CaAl2P2 (R-3m)

CaAl2P2 was built from CaAl2As2 (R-3m; itself a constructed crystal) by replacing As by P.

Method
Structure relaxed by r2SCAN in the program VASP. Also run on that structure: the hybrid HSE06 (VASP).

Computing times, on virtual CPUs of a shared AMD EPYC server
Method | k-points | One run
r2SCAN (VASP) | 10×10×10 | 3.3 min on 1 CPU
rSCAN (VASP) | 10×10×10 | 4.6 min on 1 CPU
HSE06 (VASP) | 6×6×6 | 7.4 min on 16 CPUs
RPA@r2SCAN (VASP) | n/a | 57 min on 8 CPUs
One run is the wall time to compute the 5-atom cell from scratch, at fixed geometry with those k-points, plus any analysis of its bands, orbitals and charges, which differs between methods. The RPA's time for a cell covers about twenty starts of its program, on the primitive cell and several k-meshes, which count as one run.

The formation energy's elemental references include orthorhombic P. For the thermal conductivity, force constants were fitted to randomly displaced supercells, with k-meshes of their own, for the phonons' Boltzmann equation with three-phonon, four-phonon and isotope scattering. The crystal is perfect, ordered and at its 0 K volume, and conduction and scattering by electrons are left out. With r2SCAN or PBEsol, half of about 90 measured crystals came within a fifth and nine in ten within a factor of 2, not counting the softest and most anharmonic, for which no value is given. Where no program gave Born charges under r2SCAN, PBEsol's were used, which in eleven tests changed a value by up to 4%. A learned potential lacks long-range dipole forces, and is typically 10 to 25% from DFT.

Structure
The crystal is trigonal (R-3m). Its primitive cell in JSON:
{"lattice_angstrom": [[1.92, 3.3255, 0.0], [-1.92, 3.3255, 0.0], [0.0, -2.217, 8.3634]], "species": ["Al", "Al", "Ca", "P", "P"], "fractional": [[0.4487, 0.4487, 0.3461], [0.5513, 0.5513, 0.6539], [0.0, 0.0, 0.0], [0.2575, 0.2575, 0.7725], [0.7425, 0.7425, 0.2275]]}

Stability
At 0 K, r2SCAN finds no imaginary vibration at the zone centre. The RPA's numerical error is about 5 meV per atom in a crystal with a clear gap and 15 in one without, or at times three times that, so it doesn't resolve smaller differences. In RPA@r2SCAN (VASP), at the r2SCAN geometry, this crystal's formation energy from the elements is −0.910 eV/atom.

Properties
Property | r2SCAN | HSE06
Band gap (eV) | 0.47 | 0.81
Formation energy (eV/atom) | −0.882 | n/a
Volume per atom (Å³) | 21.36 | n/a
Mean lattice thermal conductivity at 300 K (W/(m K)) | 20.0 | n/a

In r2SCAN the gap is indirect; the valence edge is mainly P p. LDA in the program Quantum ESPRESSO disagrees on the band gap, giving 0.03 eV. PBEsol in the program VASP disagrees on the band gap, giving 0.13 eV.